Relaxed surfaces of ScCo2Si2 (I4/mmm)

Miller indices refer to the conventional cell with roughly a = 3.7 Å, c = 9.5 Å. A slab's termination, or an adsorbate's site, needn't be the most stable one. Unless it was free, the lattice is the bulk crystal's, which may come from another functional.

A (001) slab (4 Co, 2 Sc and 4 Si atoms), relaxed in RPBE with the first 6 atoms held:
10
Lattice="3.7977 0 0 0 3.7977 0 0 0 23.3841" pbc="T T F"
Sc 0 0 6.612
Si 1.899 1.899 7.289
Co 1.899 0 8.621
Co 0 1.899 8.621
Si 0 0 9.843
Sc 1.899 1.899 11.041
Si 0 0 12.265
Co 1.899 0 13.459
Co 0 1.899 13.459
Si 1.899 1.899 14.625

A (001) slab with Cl added as an adsorbate (1 Cl, 8 Co, 4 Sc and 8 Si atoms), relaxed in RPBE with the first 12 atoms held:
21
Lattice="3.7977 3.7977 0 -3.7977 3.7977 0 0 0 23.3841" pbc="T T F"
Si -1.899 1.899 6.28
Si 1.899 1.899 6.28
Co 0 1.899 7.445
Co -1.899 3.798 7.445
Co 1.899 3.798 7.445
Co 0 5.696 7.445
Si 0 0 8.645
Si 0 3.798 8.645
Sc -1.899 1.899 9.843
Sc 1.899 1.899 9.843
Si 0 0 11.041
Si 0 3.798 11.041
Co 0 5.696 12.221
Co 0 1.899 12.31
Co -1.899 3.796 12.27
Co 1.899 3.796 12.27
Si -1.821 5.695 13.548
Si 1.821 5.695 13.548
Sc 0 0.141 14.443
Sc 0 3.654 14.442
Cl 0 1.889 16.442

A (001) slab with Cl added as an adsorbate (1 Cl, 8 Co, 4 Sc and 8 Si atoms), relaxed in RPBE with the first 12 atoms held:
21
Lattice="3.7977 3.7977 0 -3.7977 3.7977 0 0 0 23.3841" pbc="T T F"
Si -1.899 1.899 6.28
Si 1.899 1.899 6.28
Co 0 1.899 7.445
Co -1.899 3.798 7.445
Co 1.899 3.798 7.445
Co 0 5.696 7.445
Si 0 0 8.645
Si 0 3.798 8.645
Sc -1.899 1.899 9.843
Sc 1.899 1.899 9.843
Si 0 0 11.041
Si 0 3.798 11.041
Co 0 1.898 12.267
Co -1.899 3.797 12.267
Co 1.899 3.798 12.267
Co 0 5.697 12.267
Si -1.899 1.899 13.561
Si 1.899 1.899 13.561
Sc -0.001 3.797 14.326
Sc 0 0 14.488
Cl 0 0 16.832

A (001) slab with OH added as an adsorbate (8 Co, 1 H, 1 O, 4 Sc and 8 Si atoms), relaxed in RPBE with the first 12 atoms held:
22
Lattice="3.7977 3.7977 0 -3.7977 3.7977 0 0 0 23.3841" pbc="T T F"
Si -1.899 1.899 6.28
Si 1.899 1.899 6.28
Co 0 1.899 7.445
Co -1.899 3.798 7.445
Co 1.899 3.798 7.445
Co 0 5.696 7.445
Si 0 0 8.645
Si 0 3.798 8.645
Sc -1.899 1.899 9.843
Sc 1.899 1.899 9.843
Si 0 0 11.041
Si 0 3.798 11.041
Co 0.001 1.895 12.269
Co -1.903 3.797 12.269
Co 1.903 3.797 12.269
Co 0.001 5.7 12.269
Si -1.898 1.898 13.571
Si -1.898 5.695 13.571
Sc 0.001 3.796 14.269
Sc -3.796 3.796 14.571
O -3.794 3.793 16.472
H -0.012 7.571 17.434

A (001) slab with OH added as an adsorbate (8 Co, 1 H, 1 O, 4 Sc and 8 Si atoms), relaxed in RPBE with the first 12 atoms held:
22
Lattice="3.7977 3.7977 0 -3.7977 3.7977 0 0 0 23.3841" pbc="T T F"
Si -1.899 1.899 6.28
Si 1.899 1.899 6.28
Co 0 1.899 7.445
Co -1.899 3.798 7.445
Co 1.899 3.798 7.445
Co 0 5.696 7.445
Si 0 0 8.645
Si 0 3.798 8.645
Sc -1.899 1.899 9.843
Sc 1.899 1.899 9.843
Si 0 0 11.041
Si 0 3.798 11.041
Co -0.012 5.697 12.199
Co -0.003 1.899 12.326
Co -1.9 3.799 12.276
Co 1.897 3.796 12.276
Si 1.768 5.697 13.548
Si -1.783 5.697 13.571
Sc 0.019 0.239 14.486
Sc 0.018 3.559 14.486
O -0.07 1.898 15.964
H -0.92 1.898 16.438

A (001) slab with OH added as an adsorbate (8 Co, 1 H, 1 O, 4 Sc and 8 Si atoms), relaxed in RPBE with the first 12 atoms held:
22
Lattice="3.7977 3.7977 0 -3.7977 3.7977 0 0 0 23.3841" pbc="T T F"
Sc 0 0 6.612
Sc 0 3.798 6.612
Si -1.899 1.899 7.289
Si 1.899 1.899 7.289
Co 0 1.899 8.621
Co -1.899 3.798 8.621
Co 1.899 3.798 8.621
Co 0 5.696 8.621
Si 0 0 9.843
Si 0 3.798 9.843
Sc -1.899 1.899 11.041
Sc 1.899 1.899 11.041
Si -3.796 3.799 12.271
Si -0.002 3.799 12.271
Co 0.013 1.9 13.462
Co -1.899 3.813 13.473
Co 1.899 3.781 13.466
Co -0.013 5.698 13.462
Si 1.899 5.691 14.612
Si 1.899 1.906 14.758
O 1.893 1.955 16.431
H -1.888 4.883 16.862
